Relaxed structures: Ca(OH)2 on GeS

In the stack, the two sheets are strained by up to about 3% to share a cell.

The stack (Ca12Ge16H24O24S16), relaxed in r2SCAN+rVV10:
92
Lattice="7.1155 0 0 3.5578 18.5068 0 0 0 23.097" pbc="T T F"
Ge 1.79 1.923 7.013
Ge 5.348 1.923 7.013
Ge 1.796 6.617 7.012
Ge 5.354 6.617 7.012
Ge 5.357 11.219 7.045
Ge 8.915 11.219 7.045
Ge 5.358 15.854 7.058
Ge 8.915 15.854 7.058
S 3.574 4.993 7.244
S 7.131 4.993 7.244
S 3.57 0.325 7.319
S 7.128 0.325 7.319
S 3.576 9.608 7.322
S 7.134 9.608 7.322
S 3.576 14.241 7.327
S 7.134 14.241 7.327
S 1.786 2.669 9.3
S 5.344 2.669 9.3
S 1.789 7.28 9.327
S 5.347 7.28 9.327
S 5.355 11.912 9.352
S 8.913 11.912 9.352
S 5.347 16.545 9.371
S 8.904 16.545 9.371
Ge 3.562 4.28 9.533
Ge 7.12 4.28 9.533
Ge 3.571 8.894 9.628
Ge 7.129 8.894 9.628
Ge 3.583 13.528 9.626
Ge 7.141 13.528 9.626
Ge 3.569 18.167 9.649
Ge 7.126 18.167 9.649
H 2.071 1.302 11.848
H 5.629 1.302 11.848
H 3.867 4.422 11.929
H 7.425 4.422 11.929
H 2.042 7.224 11.88
H 5.6 7.224 11.88
H 3.864 10.495 11.86
H 7.421 10.495 11.86
H 5.621 13.597 11.882
H 9.179 13.597 11.882
H 3.922 16.407 11.869
H 7.48 16.407 11.869
O 2.081 1.211 12.808
O 5.639 1.211 12.808
O 2.093 7.357 12.834
O 5.65 7.357 12.834
O 3.863 10.47 12.824
O 7.42 10.47 12.824
O 5.626 13.543 12.843
O 9.184 13.543 12.843
O 3.85 16.604 12.81
O 7.407 16.604 12.81
O 3.871 4.287 12.884
O 7.429 4.287 12.884
Ca 0.301 0.17 13.927
Ca 3.859 0.17 13.927
Ca 2.088 3.248 14.008
Ca 5.645 3.248 14.008
Ca 3.866 6.343 14.026
Ca 7.424 6.343 14.026
Ca 2.082 9.427 13.953
Ca 5.64 9.427 13.953
Ca 3.851 12.506 13.993
Ca 7.408 12.506 13.993
Ca 5.636 15.594 14
Ca 9.193 15.594 14
O 3.865 2.205 15.136
O 7.423 2.205 15.136
O 3.86 8.411 15.124
O 7.418 8.411 15.124
O 5.63 11.475 15.133
O 9.188 11.475 15.133
O 3.856 14.561 15.145
O 7.414 14.561 15.145
O 5.638 17.657 15.1
O 9.196 17.657 15.101
O 2.087 5.309 15.168
O 5.645 5.308 15.168
H 3.861 2.188 16.098
H 7.419 2.188 16.098
H 2.084 5.308 16.13
H 5.642 5.308 16.13
H 3.859 8.424 16.087
H 7.417 8.425 16.087
H 5.634 11.466 16.095
H 9.192 11.466 16.095
H 3.856 14.561 16.108
H 7.414 14.561 16.108
H 5.639 17.677 16.063
H 9.196 17.677 16.063
